Relaxed surfaces of HfTaC2 (R-3m)

Miller indices refer to the conventional cell with roughly a = 3.2 Å, c = 15.7 Å. A slab's termination, or an adsorbate's site, needn't be the most stable one. Unless it was free, the lattice is the bulk crystal's, which may come from another functional.

A (10-14) slab with H added as an adsorbate (C16HHf8Ta8), relaxed in RPBE with the first 16 atoms held:
33
Lattice="6.4666 0 0 0 6.4835 0 0 0 21.9279" pbc="T T F"
C 0 3.334 6.236
C 3.233 3.334 6.236
Hf 1.617 1.644 6.34
Hf 4.85 1.644 6.34
C 0 6.456 6.265
C 3.233 6.456 6.265
Ta 1.617 4.896 6.439
Ta 4.85 4.896 6.439
C 1.617 1.605 8.549
C 4.85 1.605 8.549
C 1.617 4.916 8.508
C 4.85 4.916 8.508
Ta 0 0.049 8.618
Ta 3.233 0.049 8.618
Hf 0 3.232 8.61
Hf 3.233 3.232 8.61
Ta 1.617 1.594 10.798
Ta 4.85 1.602 10.796
Hf 1.617 4.896 10.815
Hf 4.85 4.9 10.804
C 0.003 0.035 10.868
C 3.231 0.035 10.868
C 0.003 3.217 10.909
C 3.231 3.217 10.909
Ta 3.273 3.193 12.964
Ta 6.427 3.193 12.964
Hf 3.257 0.026 13.056
Hf 6.443 0.027 13.056
C 1.617 1.663 13.173
C 4.85 1.663 13.176
C 4.85 4.777 13.197
C 1.617 4.789 13.271
H 1.616 5.034 14.373
